NaGd3HgP4 (P-43m)

This crystal was built from NaY3HgP4 (P-43m; itself a randomly generated crystal) by replacing Y by Gd.

The DFT code relaxed the cell in PBE, with the DFT code's soft PAW datasets, plane waves to 420 eV, Gaussian smearing of 0.02 eV. That geometry also served for the hybrid HSE06. A copy was also relaxed with the machine-learned potential MACE-MPA-0.

Computing times, on virtual CPUs of a shared Intel Xeon (Granite Rapids) server
Method | k-points | One run
PBE | 4×4×4 | 2.5 min on 1 CPU
r2SCAN | 4×4×4 | 2.7 min on 1 CPU
HSE06 | 3×3×3 | 3.2 min on 2 CPUs
MACE-MPA-0 | n/a | under 1 s on 1 CPU
One run is the wall time to compute the 9-atom cell from scratch, at fixed geometry with those k-points, plus any analysis of its bands, orbitals and charges, which differs between methods.

Spin-orbit coupling is left out of the properties listed below, though the crystal holds Hg. The formation energy's elemental references include orthorhombic P. PBE: Without U the 4f levels lie too near the Fermi level. HSE06: An open 4f shell can settle in one of several states, which need not be the lowest. Bulk NaGd3HgP4 was computed with parallel spins. At its relaxed geometry under PBE, the lower of two antiparallel starts ends within 15 meV per magnetic atom, so the true order is left open.

Property | PBE | HSE06 | MACE-MPA-0
Band gap (eV) | 0.22 | 0.96 | n/a
Formation energy (eV/atom) | −0.625 | n/a | −0.616
Spin moment per atom (μB) | 2.33 | 2.33 | n/a
Volume per atom (Å³) | 29.25 | n/a | 28.41
Bulk modulus (GPa) | 41 | n/a | 49
Shear modulus (GPa) | 14 | n/a | 14
Highest TO phonon at Γ (cm⁻¹) | 264 | n/a | 284

The PBE gap is so narrow that the bands may be crossed or inverted.

At 0 K, PBE finds no imaginary vibration at the zone centre, though MACE-MPA-0 finds a vibration that is very soft or unstable.

The crystal is cubic, P-43m (No. 215), with a = 6.409 Å. Its sites are Na 1b (1/2, 1/2, 1/2); P 4e (0.250, 0.250, 0.250); Gd 3c (0, 1/2, 1/2); Hg 1a (0, 0, 0). Hg has 4 P at 2.77 Å.